Relaxed structures: Fm-3m TaN(100) on I23 Bi12GeO20(100)

10 cells of TaN(100) on 1 of Bi12GeO20(100), with [021] along [001]; the film is strained by +3.0% and +3.0% in the plane and −1.0% along its normal. The learned potential PET-MAD placed the film on the substrate, for up to three pairs of terminations. DFT then relaxed up to 6 Å on each side of the interface, with the rest of the substrate held and the rest of the film rigid, and the same atoms of each slab alone.

The interface (48 Bi, 4 Ge, 60 N, 80 O and 60 Ta atoms), relaxed in r2SCAN+rVV10:
252
Lattice="10.1127 0 0 0 10.1127 0 0 0 46.08" pbc="T T F"
O 8.972 1.001 6.54
O 1.145 9.11 6.544
Ge 0.001 0 7.379
O 6.221 2.245 7.436
Bi 8.149 2.859 7.377
Bi 1.971 7.251 7.372
O 3.896 7.87 7.442
Bi 1.538 3.21 7.759
Bi 8.581 6.895 7.759
O 3.36 2.311 7.945
O 6.755 7.786 7.944
O 9.195 9.016 8.449
O 0.919 1.095 8.451
O 7.653 5.002 8.607
O 2.462 5.104 8.606
Bi 4.951 3.212 9.02
Bi 5.166 6.891 9.023
Bi 6.803 0.087 9.07
Bi 3.314 10.018 9.071
O 8.195 2.045 9.354
O 1.918 8.063 9.351
O 0.509 3.506 9.692
O 9.601 6.607 9.694
O 5.13 1.319 9.939
O 4.985 8.787 9.941
Bi 9.955 1.7 10.621
O 3.253 3.267 10.645
O 6.859 6.84 10.647
Bi 0.159 8.413 10.62
Bi 2.003 4.959 10.666
Bi 8.112 5.151 10.668
O 2.491 0.169 11.021
O 7.625 9.943 11.02
O 6.146 4.064 11.431
O 3.967 6.046 11.428
Bi 3.286 1.825 12.27
O 8.764 2.557 12.299
O 1.349 7.556 12.299
Bi 6.827 8.288 12.27
Ge 5.056 5.056 12.422
O 1.349 2.557 12.544
O 8.764 7.556 12.544
Bi 6.827 1.825 12.574
Bi 3.286 8.288 12.574
O 4.033 4.033 13.445
O 6.079 6.079 13.445
O 7.613 0.123 13.771
O 2.5 9.99 13.771
Bi 0.152 1.771 14.247
Bi 8.288 4.904 14.193
Bi 1.825 5.208 14.193
Bi 9.961 8.342 14.247
O 7.036 3.077 14.402
O 3.077 7.036 14.402
O 4.934 1.349 14.922
O 5.179 8.764 14.922
O 9.99 3.708 14.978
O 0.123 6.405 14.978
O 1.98 1.98 15.499
O 8.133 8.133 15.499
Bi 3.231 0.152 15.708
Bi 5.208 3.286 15.653
Bi 4.904 6.827 15.653
Bi 6.881 9.961 15.708
O 2.557 4.934 16.13
O 7.556 5.179 16.13
O 9.09 1.023 16.455
O 1.023 9.09 16.455
Bi 1.771 3.231 17.326
Bi 8.342 6.881 17.326
O 6.405 2.5 17.356
O 3.708 7.613 17.356
Ge 0 0 17.478
O 3.708 2.5 17.601
Bi 8.342 3.231 17.63
Bi 1.771 6.881 17.63
O 6.405 7.613 17.601
O 1.023 1.023 18.501
O 9.09 9.09 18.501
O 7.556 4.934 18.827
O 2.557 5.179 18.827
Bi 6.881 0.152 19.249
Bi 3.231 9.961 19.249
Bi 4.904 3.286 19.303
Bi 5.208 6.827 19.303
O 8.133 1.98 19.458
O 1.98 8.133 19.458
O 5.179 1.349 20.035
O 0.123 3.708 19.978
O 9.99 6.405 19.978
O 4.934 8.764 20.035
O 3.077 3.077 20.555
O 7.036 7.036 20.555
Bi 9.961 1.771 20.71
Bi 0.152 8.342 20.71
Bi 1.825 4.904 20.764
Bi 8.288 5.208 20.764
O 2.516 0.135 21.249
O 7.606 10.019 21.207
O 5.896 3.754 21.555
O 4.171 6.128 21.623
O 8.663 2.75 22.216
O 1.451 7.458 22.302
Bi 6.882 8.235 22.347
Bi 3.047 1.883 22.422
O 1.214 2.884 22.409
Ge 5.139 4.983 22.576
O 8.887 7.697 22.565
Bi 6.876 1.857 22.712
Bi 3.356 8.149 22.68
O 6.517 5.92 23.183
O 4.059 4.169 23.714
O 8.505 0.88 24.095
O 1.449 1.05 24.244
Bi 10.005 2.492 24.216
O 6.785 3.277 24.373
Bi 0.07 7.474 24.431
O 3.544 6.949 24.598
O 6.552 8.834 24.814
Bi 7.609 5.213 25.028
Bi 2.503 5.185 25.121
Bi 2.233 9.508 25.415
Bi 8.345 9.537 25.685
Bi 5.222 2.961 25.954
Bi 5.503 7.248 25.982
O 9.903 3.032 26.623
O 2.926 2.121 26.695
O 3.895 5.133 26.738
O 1.035 6.131 26.666
O 7.892 7.172 26.73
O 6.067 1.169 26.764
O 6.842 4.114 26.848
Ta 9.965 3.035 28.398
Ta 2.818 2.126 28.476
Ta 0.895 6.138 28.502
Ta 5.905 0.891 28.626
Ta 7.865 7.322 28.591
N 9.921 8.06 28.606
N 7.042 9.271 28.615
N 0.925 1.125 28.678
N 4.818 3.1 28.737
N 1.799 4.051 28.709
N 8.978 5.104 28.718
Ta 3.663 5.16 28.721
N 2.867 7.244 28.723
N 3.958 0.105 28.784
Ta 9.114 0.08 28.847
N 8.025 2.156 28.818
Ta 7.046 4.263 28.784
N 5.951 6.094 28.787
Ta 5.078 8.197 28.843
Ta 1.701 9.11 28.768
N 5.986 1.254 30.77
N 2.806 1.996 30.84
N 10.039 3.203 30.8
N 3.988 5.347 30.832
N 0.759 6.046 30.827
N 8.058 7.27 30.809
Ta 10.063 8.214 30.79
Ta 6.734 9.2 30.829
Ta 0.687 1.102 30.869
Ta 8.099 2.075 30.924
Ta 4.65 3.215 30.868
N 6.795 4.002 30.881
Ta 2.004 4.136 30.903
Ta 8.808 5.123 30.891
Ta 6.084 6.164 30.939
Ta 2.666 7.214 30.881
N 4.724 8.027 30.941
N 2.014 9.349 30.851
N 8.774 10.082 30.936
Ta 4.069 0.053 30.956
Ta 5.735 1.082 32.937
Ta 3.73 5.1 32.944
N 0.941 1.168 33.014
Ta 9.744 3.074 33.005
N 5.01 3.231 33.008
N 1.728 3.918 33.034
Ta 7.098 3.991 33.013
N 9.026 5.242 33.04
N 5.804 5.893 33.047
Ta 7.754 7.145 32.982
N 2.994 7.237 33.022
N 9.855 7.932 32.978
Ta 1.687 9.109 32.999
N 6.982 9.273 33.006
N 7.809 1.84 33.054
Ta 3.077 2.029 33.051
Ta 1.038 6.086 33.056
Ta 5.097 8.017 33.098
N 3.769 9.987 33.069
Ta 9.13 10.052 33.091
Ta 3.728 0.125 35.142
Ta 0.694 1.136 35.142
Ta 7.773 2.147 35.142
Ta 4.739 3.159 35.142
Ta 1.706 4.17 35.142
Ta 8.784 5.181 35.142
Ta 5.75 6.192 35.142
Ta 2.717 7.204 35.142
Ta 9.796 8.215 35.142
Ta 6.762 9.226 35.142
N 8.759 0.131 35.205
N 5.726 1.142 35.205
N 2.692 2.153 35.205
N 9.771 3.165 35.205
N 6.737 4.176 35.205
N 3.703 5.187 35.205
N 0.669 6.199 35.205
N 7.748 7.21 35.205
N 4.714 8.221 35.205
N 1.681 9.232 35.205
N 4.001 0.034 37.282
N 0.967 1.045 37.282
N 8.046 2.056 37.282
N 5.012 3.068 37.282
N 1.978 4.079 37.282
N 9.057 5.09 37.282
N 6.024 6.101 37.282
N 2.99 7.113 37.282
N 10.069 8.124 37.282
N 7.035 9.135 37.282
Ta 9.049 0.042 37.415
Ta 6.015 1.054 37.415
Ta 2.981 2.065 37.415
Ta 10.06 3.076 37.415
Ta 7.026 4.088 37.415
Ta 3.992 5.099 37.415
Ta 0.959 6.11 37.415
Ta 8.037 7.121 37.415
Ta 5.004 8.133 37.415
Ta 1.97 9.144 37.415
Ta 3.779 0.114 39.353
Ta 0.746 1.125 39.353
Ta 7.824 2.137 39.353
Ta 4.791 3.148 39.353
Ta 1.757 4.159 39.353
Ta 8.836 5.171 39.353
Ta 5.802 6.182 39.353
Ta 2.768 7.193 39.353
Ta 9.847 8.204 39.353
Ta 6.813 9.216 39.353
N 8.854 0.106 39.663
N 5.82 1.118 39.663
N 2.786 2.129 39.663
N 9.865 3.14 39.663
N 6.831 4.152 39.663
N 3.797 5.163 39.663
N 0.764 6.174 39.663
N 7.843 7.185 39.663
N 4.809 8.197 39.663
N 1.775 9.208 39.663

The strained slab of Fm-3m TaN(100) alone (60 N and 60 Ta atoms), relaxed in r2SCAN+rVV10:
120
Lattice="10.1127 0 0 0 10.1127 0 0 0 25.6" pbc="T T F"
N 1.463 4.097 7.103
N 9.744 7.957 7.139
N 6.891 9.119 7.117
N 0.804 0.95 7.168
N 5.571 6.114 7.163
N 2.683 7.137 7.234
N 3.803 0.022 7.419
N 7.803 1.926 7.395
N 4.629 3.156 7.359
N 8.605 5.108 7.381
Ta 5.864 0.769 7.544
Ta 2.619 2.235 7.533
Ta 9.824 2.802 7.514
Ta 6.52 4.314 7.536
Ta 3.41 5.075 7.516
Ta 0.665 6.117 7.491
Ta 7.572 7.11 7.498
Ta 4.888 8.12 7.515
Ta 1.624 9.014 7.535
Ta 8.973 9.984 7.51
Ta 1.727 4.075 9.422
Ta 9.892 8.129 9.413
Ta 6.626 9.159 9.446
Ta 0.507 1.1 9.491
N 9.753 3.273 9.516
N 3.733 5.251 9.55
N 0.511 5.987 9.527
Ta 5.83 6.051 9.482
Ta 2.508 7.143 9.509
N 7.852 7.259 9.516
N 4.596 7.964 9.536
N 5.747 1.218 9.551
N 2.666 1.909 9.559
Ta 7.899 2.017 9.581
Ta 4.554 3.152 9.591
N 6.667 3.863 9.564
Ta 8.491 5.13 9.566
N 1.785 9.312 9.554
N 8.66 10.026 9.57
Ta 3.885 10.075 9.627
N 1.547 4.063 11.609
N 9.696 7.91 11.602
N 6.896 9.042 11.624
N 3.48 0.078 11.737
Ta 5.672 0.816 11.72
N 0.699 1.144 11.673
N 7.668 1.812 11.709
Ta 2.766 2.272 11.708
N 4.908 2.991 11.716
Ta 9.553 3.053 11.664
Ta 6.913 3.988 11.749
Ta 3.674 4.916 11.724
N 8.95 5.127 11.694
N 5.65 6.069 11.669
Ta 7.7 6.944 11.7
N 2.823 7.154 11.674
Ta 4.78 8.267 11.719
Ta 1.516 9.062 11.695
Ta 0.826 6.149 11.757
Ta 8.938 9.959 11.774
Ta 3.544 0.1 13.816
Ta 0.51 1.111 13.816
Ta 7.589 2.122 13.816
Ta 4.555 3.133 13.816
Ta 1.521 4.145 13.816
Ta 8.6 5.156 13.816
Ta 5.566 6.167 13.816
Ta 2.533 7.178 13.816
Ta 9.611 8.19 13.816
Ta 6.578 9.201 13.816
N 8.575 0.105 13.879
N 5.541 1.117 13.879
N 2.508 2.128 13.879
N 9.586 3.139 13.879
N 6.553 4.151 13.879
N 3.519 5.162 13.879
N 0.485 6.173 13.879
N 7.564 7.184 13.879
N 4.53 8.196 13.879
N 1.496 9.207 13.879
N 3.817 0.008 15.956
N 0.783 1.02 15.956
N 7.862 2.031 15.956
N 4.828 3.042 15.956
N 1.794 4.053 15.956
N 8.873 5.065 15.956
N 5.839 6.076 15.956
N 2.806 7.087 15.956
N 9.884 8.099 15.956
N 6.851 9.11 15.956
Ta 8.864 0.017 16.088
Ta 5.831 1.028 16.088
Ta 2.797 2.04 16.088
Ta 9.876 3.051 16.088
Ta 6.842 4.062 16.088
Ta 3.808 5.074 16.088
Ta 0.774 6.085 16.088
Ta 7.853 7.096 16.088
Ta 4.819 8.107 16.088
Ta 1.786 9.118 16.088
Ta 3.595 0.089 18.027
Ta 0.561 1.1 18.027
Ta 7.64 2.111 18.027
Ta 4.606 3.123 18.027
Ta 1.573 4.134 18.027
Ta 8.651 5.145 18.027
Ta 5.618 6.157 18.027
Ta 2.584 7.168 18.027
Ta 9.663 8.179 18.027
Ta 6.629 9.19 18.027
N 8.67 0.081 18.337
N 5.636 1.092 18.337
N 2.602 2.104 18.337
N 9.681 3.115 18.337
N 6.647 4.126 18.337
N 3.613 5.138 18.337
N 0.58 6.149 18.337
N 7.658 7.16 18.337
N 4.625 8.171 18.337
N 1.591 9.182 18.337
